Relaxed structures: Pm-3m Ni3Si(110) on P-3m1 HfTe2(0001)

4 cells of Ni3Si(110) on 5 of HfTe2(0001), with [001] along [1-100]; the film is strained by +1.3% and −0.7% in the plane and +0.1% along its normal. The learned potential PET-MAD placed the film on the substrate, for up to three pairs of terminations. DFT then relaxed up to 6 Å on each side of the interface, with the rest of the substrate held and the rest of the film rigid, and the same atoms of each slab alone.

The interface (10 Hf, 60 Ni, 20 Si and 20 Te atoms), relaxed in r2SCAN+rVV10:
110
Lattice="0 6.8659 0 -9.9101 -3.433 0 0 0 38.4" pbc="T T F"
Te -7.931 -2.292 7.492
Te -5.949 1.142 7.492
Te -1.985 1.141 7.492
Te -3.967 4.574 7.492
Te -0.003 4.574 7.492
Hf -7.932 -0.009 9.247
Hf -3.968 -0.009 9.247
Hf -5.95 3.424 9.247
Hf -1.986 3.424 9.247
Hf -0.004 6.857 9.247
Te -5.95 -1.145 10.994
Te -7.932 2.288 10.994
Te -3.968 2.288 10.994
Te -0.004 2.288 10.994
Te -1.986 5.721 10.994
Te -7.936 -2.29 14.264
Te -5.945 1.141 14.266
Te -1.988 1.16 14.265
Te -3.951 4.594 14.276
Te -0.024 4.592 14.276
Hf -7.95 0.002 15.973
Hf -3.953 0.026 15.992
Hf -0.019 0.026 15.988
Hf -5.934 3.433 15.973
Hf -1.99 3.437 16.002
Te -5.965 -1.149 17.721
Te -7.917 2.286 17.718
Te -9.883 -1.153 17.789
Te -3.997 2.281 17.794
Te -1.98 5.709 17.785
Ni -8.145 -1.003 20.004
Ni -5.682 2.432 20.013
Ni -0.75 5.851 20.05
Ni -5.716 -1.021 20.126
Ni -3.171 -1.001 20.053
Ni -8.116 2.415 20.125
Ni -3.185 2.415 20.123
Ni -0.732 2.424 20.128
Si -6.91 0.705 21.193
Si -1.955 0.69 21.197
Si -6.917 4.138 21.193
Si -1.961 4.154 21.207
Ni -9.388 -2.73 21.263
Ni -9.388 0.709 21.271
Ni -4.445 0.703 21.267
Ni -4.43 4.143 21.269
Ni -8.132 -1.013 22.424
Ni -5.689 2.425 22.429
Ni -5.664 -1.012 22.487
Ni -3.195 -1.003 22.454
Ni -8.157 2.426 22.485
Ni -3.191 2.417 22.479
Ni -0.718 2.421 22.484
Ni -0.718 5.858 22.453
Si -9.389 -2.723 23.665
Si -9.388 0.702 23.664
Ni -6.913 0.706 23.664
Si -4.436 0.711 23.666
Ni -1.954 0.7 23.673
Ni -6.912 4.14 23.668
Si -4.435 4.134 23.664
Ni -1.959 4.145 23.668
Ni -8.16 -1.01 24.881
Ni -5.678 -1.01 24.909
Ni -3.202 -1.011 24.895
Ni -8.148 2.422 24.907
Ni -5.667 2.422 24.885
Ni -3.196 2.422 24.902
Ni -0.721 2.425 24.905
Ni -0.713 5.853 24.896
Ni -9.39 -2.728 26.112
Ni -9.39 0.705 26.112
Si -6.912 0.705 26.112
Ni -4.434 0.705 26.112
Si -1.957 0.705 26.112
Si -6.912 4.138 26.112
Ni -4.434 4.138 26.112
Si -1.957 4.138 26.112
Ni -8.156 -1.011 27.331
Ni -5.667 -1.011 27.333
Ni -3.201 -1.011 27.331
Ni -8.156 2.422 27.331
Ni -5.667 2.422 27.333
Ni -3.201 2.422 27.331
Ni -0.712 2.422 27.333
Ni -0.712 5.855 27.333
Ni -6.913 0.706 28.503
Ni -1.958 0.706 28.503
Ni -6.913 4.139 28.503
Ni -1.958 4.139 28.503
Si -9.387 -2.727 28.555
Si -9.387 0.706 28.555
Si -4.432 0.706 28.555
Si -4.432 4.139 28.555
Ni -8.144 -1.01 29.81
Ni -5.686 -1.011 29.811
Ni -3.189 -1.01 29.81
Ni -8.144 2.423 29.81
Ni -5.686 2.422 29.811
Ni -3.189 2.423 29.81
Ni -0.731 2.422 29.811
Ni -0.731 5.856 29.811
Si -6.915 0.706 30.818
Si -1.96 0.706 30.818
Si -6.915 4.139 30.818
Si -1.96 4.139 30.818
Ni -9.391 -2.727 30.917
Ni -9.391 0.706 30.917
Ni -4.436 0.706 30.917
Ni -4.436 4.139 30.917

The strained slab of Pm-3m Ni3Si(110) alone (60 Ni and 20 Si atoms), relaxed in r2SCAN+rVV10:
80
Lattice="0 6.8659 0 -9.9101 -3.433 0 0 0 24" pbc="T T F"
Ni -8.127 -1.017 6.589
Ni -5.698 -1.019 6.588
Ni -3.172 -1.017 6.589
Ni -8.127 2.416 6.589
Ni -5.698 2.414 6.588
Ni -3.172 2.416 6.589
Ni -0.743 2.413 6.588
Ni -0.743 5.847 6.588
Ni -9.391 -2.735 7.724
Ni -9.391 0.698 7.724
Si -6.912 0.698 7.651
Ni -4.436 0.698 7.724
Si -1.957 0.698 7.651
Si -6.912 4.131 7.651
Ni -4.436 4.131 7.724
Si -1.957 4.131 7.651
Ni -8.156 -1.018 8.952
Ni -5.67 -1.018 8.952
Ni -3.2 -1.018 8.952
Ni -8.156 2.415 8.952
Ni -5.67 2.415 8.952
Ni -3.2 2.415 8.952
Ni -0.715 2.415 8.952
Ni -0.715 5.848 8.952
Si -9.39 -2.735 10.148
Si -9.39 0.698 10.148
Ni -6.913 0.698 10.142
Si -4.435 0.698 10.148
Ni -1.958 0.698 10.142
Ni -6.913 4.131 10.142
Si -4.435 4.131 10.148
Ni -1.958 4.131 10.142
Ni -8.153 -1.019 11.378
Ni -5.673 -1.018 11.379
Ni -3.198 -1.019 11.378
Ni -8.153 2.414 11.378
Ni -5.673 2.415 11.379
Ni -3.198 2.414 11.378
Ni -0.718 2.415 11.379
Ni -0.718 5.848 11.379
Ni -9.39 -2.735 12.591
Ni -9.39 0.698 12.591
Si -6.913 0.698 12.591
Ni -4.435 0.698 12.591
Si -1.958 0.698 12.591
Si -6.913 4.131 12.591
Ni -4.435 4.131 12.591
Si -1.958 4.131 12.591
Ni -8.157 -1.019 13.809
Ni -5.668 -1.019 13.811
Ni -3.202 -1.019 13.809
Ni -8.157 2.414 13.809
Ni -5.668 2.414 13.811
Ni -3.202 2.414 13.809
Ni -0.713 2.414 13.811
Ni -0.713 5.847 13.811
Si -9.388 -2.734 15.034
Si -9.388 0.699 15.034
Ni -6.913 0.699 14.981
Si -4.433 0.699 15.034
Ni -1.958 0.699 14.981
Ni -6.913 4.132 14.981
Si -4.433 4.132 15.034
Ni -1.958 4.132 14.981
Ni -8.145 -1.018 16.288
Ni -5.687 -1.018 16.29
Ni -3.19 -1.018 16.288
Ni -8.145 2.415 16.288
Ni -5.687 2.415 16.29
Ni -3.19 2.415 16.288
Ni -0.732 2.415 16.29
Ni -0.732 5.848 16.29
Si -6.916 0.699 17.296
Si -1.961 0.699 17.296
Si -6.916 4.132 17.296
Si -1.961 4.132 17.296
Ni -9.392 -2.734 17.395
Ni -9.392 0.699 17.395
Ni -4.437 0.699 17.395
Ni -4.437 4.132 17.395

The interface (10 Hf, 60 Ni, 20 Si and 20 Te atoms), relaxed in r2SCAN+rVV10:
110
Lattice="0 6.8659 0 -9.9101 -3.433 0 0 0 38.4" pbc="T T F"
Te -7.931 -2.292 7.449
Te -5.949 1.142 7.449
Te -1.985 1.141 7.449
Te -3.967 4.574 7.449
Te -0.003 4.574 7.449
Hf -7.932 -0.009 9.204
Hf -3.968 -0.009 9.204
Hf -5.95 3.424 9.204
Hf -1.986 3.424 9.204
Hf -0.004 6.857 9.204
Te -5.95 -1.145 10.951
Te -7.932 2.288 10.951
Te -3.968 2.288 10.951
Te -0.004 2.288 10.951
Te -1.986 5.721 10.951
Te -7.985 -2.314 14.159
Te -5.933 1.022 14.199
Te -1.952 1.11 14.207
Te -0.012 4.542 14.207
Te -3.893 4.552 14.162
Hf -5.938 3.403 15.716
Hf -7.977 -0.063 15.947
Hf -3.887 -0.065 15.952
Hf -1.96 3.402 15.96
Hf 0.001 6.833 15.96
Te -5.936 -1.306 17.628
Te -7.782 2.251 17.619
Te -4.087 2.256 17.623
Te -0.058 2.277 17.804
Te -1.902 5.713 17.806
Ni -7.77 -0.024 19.029
Ni -4.089 -0.022 19.016
Ni -9.519 3.433 18.987
Ni -2.333 3.432 18.989
Ni -5.925 -1.706 20.136
Ni -5.924 1.633 20.226
Ni -0.943 1.696 20.214
Ni -0.995 5.129 20.213
Si -8.332 -1.845 20.378
Si -8.444 1.728 20.389
Si -3.39 1.719 20.387
Si -3.509 5.027 20.377
Ni -9.589 -0.035 21.381
Ni -4.671 -0.037 21.442
Ni -2.241 -0.035 21.398
Ni -7.137 3.375 21.429
Ni -4.697 3.373 21.417
Ni -7.162 -0.037 21.454
Ni -9.652 3.405 21.451
Ni -2.186 3.407 21.457
Si -5.92 -1.745 22.63
Ni -8.393 -1.762 22.705
Ni -8.4 1.684 22.716
Si -5.921 1.66 22.665
Ni -3.437 1.684 22.714
Si -0.969 1.681 22.654
Ni -3.444 5.104 22.704
Si -0.962 5.114 22.655
Ni -9.652 -0.043 23.871
Ni -7.161 -0.041 23.906
Ni -4.693 -0.04 23.887
Ni -2.202 -0.043 23.892
Ni -9.652 3.399 23.891
Ni -7.156 3.397 23.909
Ni -4.697 3.397 23.89
Ni -2.201 3.398 23.908
Si -8.398 -1.755 25.121
Ni -5.92 -1.755 25.121
Si -8.398 1.678 25.121
Ni -5.92 1.678 25.121
Si -3.442 1.678 25.121
Ni -0.965 1.678 25.121
Si -3.442 5.111 25.121
Ni -0.965 5.111 25.121
Ni -9.622 -0.039 26.313
Ni -4.667 -0.039 26.313
Ni -9.622 3.394 26.313
Ni -4.667 3.394 26.313
Ni -7.14 -0.039 26.358
Ni -2.184 -0.039 26.358
Ni -7.14 3.394 26.358
Ni -2.184 3.394 26.358
Ni -8.385 -1.755 27.54
Ni -8.385 1.678 27.54
Ni -3.43 1.678 27.54
Ni -3.43 5.111 27.54
Si -5.929 -1.754 27.562
Si -5.929 1.679 27.562
Si -0.974 1.679 27.562
Si -0.974 5.112 27.562
Ni -9.703 -0.038 28.707
Ni -4.748 -0.038 28.707
Ni -9.703 3.395 28.707
Ni -4.748 3.395 28.707
Ni -7.201 -0.038 28.867
Ni -2.246 -0.038 28.867
Ni -7.201 3.395 28.867
Ni -2.246 3.395 28.867
Si -8.34 -1.753 29.896
Si -8.34 1.68 29.896
Si -3.385 1.68 29.896
Si -3.385 5.113 29.896
Ni -5.89 -1.754 30.001
Ni -5.89 1.679 30.001
Ni -0.935 1.679 30.001
Ni -0.935 5.112 30.001
Ni -9.223 -0.037 30.983
Ni -4.268 -0.037 30.983
Ni -9.223 3.396 30.983
Ni -4.268 3.396 30.983

The strained slab of Pm-3m Ni3Si(110) alone (60 Ni and 20 Si atoms), relaxed in r2SCAN+rVV10:
80
Lattice="0 6.8659 0 -9.9101 -3.433 0 0 0 25.6" pbc="T T F"
Ni -7.278 -0.055 6.915
Ni -4.58 -0.058 6.906
Ni -9.296 3.375 6.954
Ni -2.559 3.378 6.966
Ni -0.968 1.661 7.929
Ni -0.968 5.093 7.925
Si -8.367 -1.757 7.997
Ni -5.924 -1.782 7.976
Si -8.366 1.644 7.999
Si -3.473 1.634 7.996
Ni -5.921 1.67 7.975
Si -3.474 5.119 7.999
Ni -9.567 -0.056 9.016
Ni -2.267 -0.056 9.027
Ni -7.197 3.377 9.085
Ni -4.635 3.377 9.073
Ni -7.125 -0.054 9.231
Ni -4.71 -0.058 9.219
Ni -9.722 3.376 9.222
Ni -2.111 3.378 9.235
Ni -8.405 -1.774 10.379
Si -5.923 -1.794 10.392
Ni -8.407 1.662 10.381
Si -5.923 1.681 10.391
Ni -3.433 1.662 10.379
Si -0.968 1.657 10.378
Ni -3.433 5.092 10.381
Si -0.968 5.096 10.377
Ni -9.672 -0.056 11.548
Ni -7.176 -0.057 11.631
Ni -4.682 -0.055 11.61
Ni -2.186 -0.056 11.569
Ni -9.627 3.378 11.617
Ni -7.158 3.376 11.586
Ni -4.698 3.377 11.564
Ni -2.23 3.376 11.639
Si -8.399 -1.773 12.821
Ni -5.921 -1.773 12.821
Si -8.399 1.66 12.821
Ni -5.921 1.66 12.821
Si -3.444 1.66 12.821
Ni -0.966 1.66 12.821
Si -3.444 5.093 12.821
Ni -0.966 5.093 12.821
Ni -9.623 -0.056 14.014
Ni -4.668 -0.056 14.014
Ni -9.623 3.377 14.014
Ni -4.668 3.377 14.014
Ni -7.141 -0.056 14.058
Ni -2.186 -0.057 14.058
Ni -7.141 3.377 14.058
Ni -2.186 3.377 14.058
Ni -8.386 -1.772 15.241
Ni -8.386 1.661 15.241
Ni -3.431 1.661 15.241
Ni -3.431 5.094 15.241
Si -5.93 -1.772 15.262
Si -5.93 1.661 15.262
Si -0.975 1.661 15.262
Si -0.975 5.094 15.262
Ni -9.704 -0.056 16.407
Ni -4.749 -0.056 16.407
Ni -9.704 3.377 16.407
Ni -4.749 3.377 16.407
Ni -7.202 -0.056 16.567
Ni -2.247 -0.056 16.567
Ni -7.202 3.377 16.567
Ni -2.247 3.377 16.567
Si -8.341 -1.771 17.597
Si -8.341 1.662 17.597
Si -3.386 1.662 17.597
Si -3.386 5.095 17.597
Ni -5.891 -1.771 17.701
Ni -5.891 1.662 17.701
Ni -0.936 1.662 17.701
Ni -0.936 5.095 17.701
Ni -9.225 -0.055 18.684
Ni -4.27 -0.054 18.684
Ni -9.225 3.378 18.684
Ni -4.27 3.378 18.684

The interface (10 Hf, 60 Ni, 20 Si and 20 Te atoms), relaxed in r2SCAN+rVV10:
110
Lattice="0 6.8659 0 -9.9101 -3.433 0 0 0 38.4" pbc="T T F"
Te -7.931 -2.292 7.364
Te -5.949 1.142 7.364
Te -1.985 1.141 7.364
Te -3.967 4.574 7.364
Te -0.003 4.574 7.364
Hf -7.932 -0.009 9.118
Hf -3.968 -0.009 9.118
Hf -5.95 3.424 9.118
Hf -1.986 3.424 9.118
Hf -0.004 6.857 9.118
Te -5.95 -1.145 10.865
Te -7.932 2.288 10.865
Te -3.968 2.288 10.865
Te -0.004 2.288 10.865
Te -1.986 5.721 10.865
Te -7.957 -2.275 14.089
Te -5.964 1.132 14.126
Te -2.004 1.139 14.103
Te -9.908 1.157 14.081
Te -3.983 4.575 14.105
Hf -0.015 0.015 15.826
Hf -5.991 3.458 15.804
Hf -1.962 3.462 15.793
Hf -7.965 0.002 15.85
Hf -3.969 -0.021 15.861
Te -3.972 2.302 17.536
Te -5.993 -1.149 17.597
Te -7.911 2.282 17.604
Te -0.08 2.274 17.626
Te -1.942 5.712 17.602
Ni -6.283 -1.118 20.124
Ni -1.446 5.748 20.13
Ni -6.389 2.319 20.243
Ni -1.253 2.32 20.176
Si -3.86 2.314 20.335
Si -8.771 -1.119 20.407
Si -3.849 -1.121 20.431
Si -8.824 2.314 20.387
Ni -7.576 0.573 21.386
Ni -5.074 0.612 21.366
Ni -2.618 0.643 21.354
Ni -0.122 0.559 21.381
Ni -5.072 4.016 21.371
Ni -2.62 3.988 21.361
Ni -7.578 4.059 21.383
Ni -0.121 4.069 21.377
Si -6.319 -1.119 22.604
Si -6.326 2.316 22.63
Si -1.365 2.316 22.613
Si -1.382 5.747 22.599
Ni -8.829 -1.117 22.701
Ni -3.837 -1.116 22.696
Ni -8.78 2.316 22.701
Ni -3.855 2.313 22.691
Ni -7.556 0.587 23.863
Ni -5.096 0.595 23.855
Ni -2.598 0.602 23.852
Ni -0.141 0.588 23.862
Ni -7.556 4.043 23.862
Ni -5.094 4.037 23.857
Ni -2.6 4.028 23.854
Ni -0.142 4.045 23.859
Si -8.805 -1.117 25.109
Ni -6.322 -1.118 25.082
Si -3.848 -1.117 25.112
Si -8.803 2.315 25.107
Ni -6.328 2.316 25.078
Si -3.848 2.315 25.099
Ni -1.367 2.316 25.077
Ni -1.379 5.748 25.078
Ni -7.565 0.599 26.304
Ni -5.087 0.599 26.304
Ni -2.61 0.599 26.304
Ni -0.132 0.599 26.304
Ni -7.565 4.032 26.304
Ni -5.087 4.032 26.304
Ni -2.61 4.032 26.304
Ni -0.132 4.032 26.304
Ni -8.803 -1.117 27.523
Si -6.325 -1.117 27.522
Ni -3.848 -1.117 27.523
Ni -8.803 2.316 27.523
Si -6.325 2.316 27.522
Ni -3.848 2.316 27.523
Si -1.37 2.316 27.522
Si -1.37 5.749 27.522
Ni -7.565 0.6 28.716
Ni -5.091 0.599 28.713
Ni -2.61 0.6 28.716
Ni -0.136 0.599 28.713
Ni -7.565 4.032 28.716
Ni -5.091 4.032 28.713
Ni -2.61 4.032 28.716
Ni -0.136 4.032 28.713
Ni -6.326 -1.117 29.937
Ni -6.326 2.316 29.937
Ni -1.371 2.316 29.937
Ni -1.371 5.749 29.937
Si -8.8 -1.116 30.015
Si -3.845 -1.116 30.015
Si -8.8 2.317 30.015
Si -3.845 2.317 30.015
Ni -7.601 0.599 31.078
Ni -5.045 0.6 31.074
Ni -2.646 0.599 31.078
Ni -0.09 0.6 31.074
Ni -7.601 4.032 31.078
Ni -5.045 4.033 31.074
Ni -2.646 4.032 31.078
Ni -0.09 4.033 31.074

The strained slab of Pm-3m Ni3Si(110) alone (60 Ni and 20 Si atoms), relaxed in r2SCAN+rVV10:
80
Lattice="0 6.8659 0 -9.9101 -3.433 0 0 0 24" pbc="T T F"
Ni -6.331 -1.122 6.58
Ni -6.331 2.311 6.58
Ni -1.376 2.311 6.58
Ni -1.376 5.744 6.58
Si -8.809 -1.122 6.71
Si -3.854 -1.122 6.71
Si -8.809 2.311 6.71
Si -3.854 2.311 6.71
Ni -7.58 0.595 7.689
Ni -5.083 0.593 7.69
Ni -2.625 0.595 7.689
Ni -0.128 0.593 7.69
Ni -7.58 4.028 7.689
Ni -5.083 4.026 7.69
Ni -2.625 4.028 7.689
Ni -0.128 4.026 7.69
Ni -8.809 -1.123 9.012
Si -6.331 -1.122 8.963
Ni -3.853 -1.123 9.012
Ni -8.809 2.31 9.012
Si -6.331 2.311 8.963
Ni -3.853 2.31 9.012
Si -1.376 2.311 8.963
Si -1.376 5.744 8.963
Ni -7.563 0.593 10.174
Ni -5.099 0.595 10.174
Ni -2.608 0.593 10.174
Ni -0.143 0.595 10.174
Ni -7.563 4.026 10.174
Ni -5.099 4.028 10.174
Ni -2.608 4.026 10.174
Ni -0.143 4.028 10.174
Si -8.808 -1.123 11.431
Ni -6.331 -1.123 11.399
Si -3.853 -1.123 11.431
Si -8.808 2.31 11.431
Ni -6.331 2.31 11.399
Si -3.853 2.31 11.431
Ni -1.376 2.31 11.399
Ni -1.376 5.743 11.399
Ni -7.57 0.593 12.622
Ni -5.092 0.593 12.622
Ni -2.615 0.593 12.622
Ni -0.137 0.593 12.622
Ni -7.57 4.026 12.622
Ni -5.092 4.026 12.622
Ni -2.615 4.026 12.622
Ni -0.137 4.026 12.622
Ni -8.809 -1.122 13.841
Si -6.33 -1.122 13.84
Ni -3.853 -1.122 13.841
Ni -8.809 2.311 13.841
Si -6.33 2.311 13.84
Ni -3.853 2.311 13.841
Si -1.375 2.311 13.84
Si -1.375 5.744 13.84
Ni -7.57 0.594 15.033
Ni -5.096 0.594 15.031
Ni -2.615 0.594 15.033
Ni -0.141 0.594 15.031
Ni -7.57 4.027 15.033
Ni -5.096 4.027 15.031
Ni -2.615 4.027 15.033
Ni -0.141 4.027 15.031
Si -8.806 -1.121 16.333
Ni -6.331 -1.122 16.255
Si -3.85 -1.121 16.333
Si -8.806 2.312 16.333
Ni -6.331 2.311 16.255
Si -3.85 2.312 16.333
Ni -1.376 2.311 16.255
Ni -1.376 5.744 16.255
Ni -7.606 0.593 17.395
Ni -5.05 0.595 17.391
Ni -2.651 0.593 17.395
Ni -0.095 0.595 17.391
Ni -7.606 4.026 17.395
Ni -5.05 4.028 17.391
Ni -2.651 4.026 17.395
Ni -0.095 4.028 17.391
